Relaxed structures: P63/mmc TaS2(0001) on I-42m Cu2HgGeS4(001)

10 cells of TaS2(0001) on 3 of Cu2HgGeS4(001), with [1-100] along [100]; the film is strained by −0.8% and −4.6% in the plane and +2.3% along its normal. The learned potential PET-MAD placed the film on the substrate, for up to three pairs of terminations. DFT then relaxed up to 6 Å on each side of the interface, with the rest of the substrate held and the rest of the film rigid, and the same atoms of each slab alone.

The interface (30 Cu, 15 Ge, 15 Hg, 100 S and 20 Ta atoms), relaxed in r2SCAN+rVV10:
180
Lattice="5.4911 0 0 0 16.4734 0 0 0 50.4" pbc="T T F"
Cu 0.001 2.759 7.141
Cu 0.001 8.25 7.141
Cu 0.001 13.741 7.141
S 3.838 1.435 7.271
S 1.667 4.066 7.271
S 3.838 6.927 7.271
S 1.667 9.557 7.271
S 3.838 12.418 7.271
S 1.667 15.048 7.271
Hg 5.489 0 8.607
Hg 5.489 5.491 8.607
Hg 5.489 10.982 8.607
Ge 2.746 2.746 8.736
Ge 2.746 8.237 8.736
Ge 2.746 13.729 8.736
S 1.494 1.497 10.129
S 4.003 3.991 10.129
S 1.494 6.988 10.129
S 4.003 9.482 10.129
S 1.494 12.479 10.129
S 4.003 14.973 10.129
Cu 0.002 2.743 11.315
Cu 2.748 5.487 11.304
Cu 0.002 8.234 11.315
Cu 2.748 10.978 11.304
Cu 0.002 13.725 11.315
Cu 2.748 16.469 11.304
S 4.255 1.236 12.505
S 1.236 4.255 12.505
S 4.255 6.727 12.505
S 1.236 9.747 12.505
S 4.255 12.218 12.505
S 1.236 15.238 12.505
Ge 0 0 13.919
Hg 2.746 2.746 13.919
Ge 0 5.491 13.919
Hg 2.746 8.237 13.919
Ge 0 10.982 13.919
Hg 2.746 13.728 13.919
S 1.236 1.236 15.334
S 4.255 4.255 15.334
S 1.236 6.727 15.334
S 4.255 9.747 15.334
S 1.236 12.218 15.334
S 4.255 15.238 15.334
Cu 2.746 0 16.529
Cu 0 2.746 16.529
Cu 2.746 5.491 16.529
Cu 0 8.237 16.529
Cu 2.746 10.982 16.529
Cu 0 13.728 16.529
S 3.981 1.51 17.725
S 1.51 3.981 17.725
S 3.981 7.001 17.725
S 1.51 9.472 17.725
S 3.981 12.492 17.725
S 1.51 14.963 17.725
Hg 0 0 19.139
Ge 2.746 2.746 19.139
Hg 0 5.491 19.139
Ge 2.746 8.237 19.139
Hg 0 10.982 19.139
Ge 2.746 13.728 19.139
S 1.51 1.51 20.554
S 3.981 3.981 20.554
S 1.51 7.001 20.554
S 3.981 9.472 20.554
S 1.51 12.492 20.554
S 3.981 14.963 20.554
Cu 2.746 0 21.749
Cu 0 2.746 21.749
Cu 2.746 5.491 21.749
Cu 0 8.237 21.749
Cu 2.746 10.982 21.749
Cu 0 13.728 21.749
S 4.255 1.236 22.945
S 1.236 4.255 22.945
S 4.255 6.727 22.945
S 1.236 9.747 22.945
S 4.255 12.218 22.945
S 1.236 15.238 22.945
Ge 0 0 24.359
Hg 2.746 2.746 24.359
Ge 0 5.491 24.359
Hg 2.746 8.237 24.359
Ge 0 10.982 24.359
Hg 2.746 13.728 24.359
S 1.236 1.236 25.774
S 4.255 4.255 25.774
S 1.236 6.727 25.774
S 4.255 9.747 25.774
S 1.236 12.218 25.774
S 4.255 15.238 25.774
Cu 2.745 0 26.982
Cu 0.022 2.762 26.981
Cu 2.747 5.491 26.981
Cu 0.002 8.238 26.985
Cu 2.748 10.986 26.983
Cu 5.47 13.712 26.985
S 4.026 1.487 28.13
S 1.468 14.986 28.135
S 1.509 4.003 28.174
S 4.007 6.976 28.154
S 1.484 9.502 28.156
S 3.984 12.473 28.181
Ge 2.78 2.736 29.523
Ge 2.746 8.237 29.518
Ge 2.715 13.742 29.533
Hg 5.489 0 29.714
Hg 5.476 5.486 29.741
Hg 0.023 10.994 29.746
S 1.701 1.407 30.942
S 3.973 3.93 30.998
S 1.609 6.964 30.961
S 3.883 9.511 30.956
S 1.522 12.549 31.009
S 3.796 15.067 30.959
Cu 5.46 2.484 31.764
Cu 0.007 8.248 31.773
Cu 0.049 14.006 31.788
S 2.756 0.053 33.927
S 0 1.738 33.937
S 0.061 14.832 33.935
S 2.743 3.36 33.978
S 0.032 5.011 33.985
S 2.77 6.646 34.008
S 0.027 8.29 34.024
S 2.757 9.931 34.007
S 0.037 11.559 33.987
S 2.784 13.205 33.975
Ta 4.606 0.032 35.484
Ta 1.874 1.689 35.528
Ta 1.914 14.879 35.532
Ta 4.581 3.37 35.555
Ta 1.886 4.995 35.586
Ta 4.595 6.627 35.591
Ta 1.897 8.285 35.6
Ta 4.59 9.951 35.588
Ta 1.892 11.584 35.586
Ta 4.598 13.216 35.56
S 2.791 0.056 37.103
S 0.015 1.681 37.074
S 2.755 3.319 37.146
S 0.022 4.978 37.148
S 0.021 8.289 37.144
S 0.031 11.594 37.146
S 0.039 14.894 37.079
S 2.766 6.632 37.183
S 2.764 9.942 37.182
S 2.776 13.248 37.153
S 0.873 0.051 40.107
S 3.619 1.698 40.107
S 0.873 3.345 40.107
S 3.619 4.993 40.107
S 0.873 6.64 40.107
S 3.619 8.287 40.107
S 0.873 9.935 40.107
S 3.619 11.582 40.107
S 0.873 13.229 40.107
S 3.619 14.877 40.107
Ta 4.517 0.051 41.682
Ta 1.771 1.698 41.682
Ta 4.517 3.345 41.682
Ta 1.771 4.993 41.682
Ta 4.517 6.64 41.682
Ta 1.771 8.287 41.682
Ta 4.517 9.935 41.682
Ta 1.771 11.582 41.682
Ta 4.517 13.229 41.682
Ta 1.771 14.877 41.682
S 0.873 0.05 43.268
S 3.618 1.698 43.268
S 0.873 3.345 43.268
S 3.618 4.992 43.268
S 0.873 6.64 43.268
S 3.618 8.287 43.268
S 0.873 9.934 43.268
S 3.618 11.582 43.268
S 0.873 13.229 43.268
S 3.618 14.876 43.268

The strained slab of P63/mmc TaS2(0001) alone (40 S and 20 Ta atoms), relaxed in r2SCAN+rVV10:
60
Lattice="5.4911 0 0 0 16.4734 0 0 0 22.4" pbc="T T F"
S 2.758 0.052 6.552
S 0.013 1.7 6.553
S 2.758 3.347 6.552
S 0.013 4.994 6.553
S 2.758 6.642 6.553
S 0.012 8.289 6.552
S 2.758 9.936 6.553
S 0.013 11.583 6.552
S 2.758 13.231 6.552
S 0.012 14.878 6.552
Ta 4.603 0.053 8.136
Ta 1.859 1.7 8.136
Ta 4.603 3.347 8.136
Ta 1.858 4.996 8.136
Ta 4.604 6.641 8.136
Ta 1.857 8.29 8.136
Ta 4.604 9.937 8.136
Ta 1.858 11.584 8.136
Ta 4.604 13.232 8.136
Ta 1.858 14.879 8.136
S 2.761 0.052 9.712
S 0.015 1.7 9.712
S 2.76 3.347 9.712
S 0.015 4.994 9.712
S 2.761 6.642 9.712
S 0.015 8.289 9.712
S 2.761 9.936 9.712
S 0.015 11.584 9.712
S 2.761 13.231 9.712
S 0.015 14.878 9.712
S 0.902 0.049 12.692
S 3.647 1.696 12.692
S 0.902 3.344 12.692
S 3.647 4.991 12.692
S 0.902 6.638 12.692
S 3.647 8.286 12.692
S 0.902 9.933 12.692
S 3.647 11.581 12.692
S 0.902 13.228 12.692
S 3.647 14.875 12.692
Ta 4.545 0.049 14.267
Ta 1.8 1.697 14.267
Ta 4.545 3.344 14.267
Ta 1.8 4.991 14.267
Ta 4.545 6.639 14.267
Ta 1.8 8.286 14.267
Ta 4.545 9.933 14.267
Ta 1.8 11.581 14.267
Ta 4.545 13.228 14.267
Ta 1.8 14.875 14.267
S 0.901 0.049 15.854
S 3.647 1.696 15.854
S 0.901 3.343 15.854
S 3.647 4.991 15.854
S 0.901 6.638 15.854
S 3.647 8.285 15.854
S 0.901 9.933 15.854
S 3.647 11.58 15.854
S 0.901 13.227 15.854
S 3.647 14.875 15.854
